Relaxed point defects in Mg2InSbN4 (Pmn21)

Each is one defect in a periodic cell, named by the atoms that it adds and removes. Nearby atoms may have rearranged, and its site needn't be the most stable one. Unless it was free, the lattice is the bulk crystal's, which may come from another functional.

One interstitial Be atom (BeIn8Mg16N32Sb8), relaxed in r2SCAN with the lattice free:
65
Lattice="-6.8118 -6.0524 -5.5502 6.8118 -5.9978 5.4918 -6.8118 -5.9978 5.4919" pbc="T T T"
Mg -5.141 -7.017 -2.842
N -3.404 -7.997 -2.244
N -5.035 -5.111 -2.16
N -6.792 -8.052 -2.082
Mg -11.939 -11.106 -0.094
Mg -8.492 -11.106 -0.094
Sb -6.802 -8.055 -0.088
Mg -5.106 -5.051 -0.068
Mg -1.701 -5.051 -0.068
Mg -5.143 -11.061 0.019
Mg -1.664 -11.061 0.019
In -3.404 -8.071 -0.047
N -6.82 -9.961 0.505
N 0.012 -9.961 0.505
N -10.215 -10.254 0.558
N -5.21 -7.058 0.59
N -1.598 -7.058 0.59
N 0.017 -3.958 0.551
N -3.404 -10.13 0.669
N -3.404 -4.089 0.703
Mg -8.478 -13.015 2.65
Sb -10.215 -10.041 2.627
Mg -5.115 -13.08 2.726
Mg -1.692 -13.08 2.726
In -6.836 -10.057 2.701
Sb -3.404 -10.081 2.671
In 0.029 -10.057 2.701
Mg -5.113 -7.059 2.68
Mg -1.694 -7.059 2.68
Mg 1.647 -7.091 2.664
Sb -3.404 -4.075 2.708
In 0.008 -4.021 2.724
N -3.404 -14.206 3.24
N -3.404 -8.146 3.191
N -8.585 -11.108 3.332
N -5.008 -11.065 3.335
N -1.799 -11.065 3.335
N -5.032 -5.074 3.342
N -1.775 -5.074 3.342
N -6.827 -14.049 3.41
N 1.975 -4.938 3.37
N -6.799 -8.005 3.453
N -0.008 -8.005 3.453
N 3.408 -7.345 3.624
Be 3.408 -5.818 3.684
In -3.404 -7.958 5.338
In -3.404 -14.181 5.434
Sb -6.817 -14.052 5.403
Mg -5.111 -11.056 5.43
Mg -1.697 -11.056 5.43
Sb -6.813 -8.03 5.458
Sb 0.005 -8.03 5.458
In 3.408 -8.003 5.588
N -0.013 -9.956 6.043
N -5.194 -13.07 6.065
N -1.613 -13.07 6.065
N -3.404 -10.015 6.084
N -5.2 -7.047 6.096
N -1.607 -7.047 6.096
N 1.541 -7.007 6.204
N 5.275 -7.007 6.204
Sb -3.404 -9.735 8.031
Mg -1.642 -13.088 8.155
In -0.004 -10.018 8.216
N -1.971 -10.936 8.862
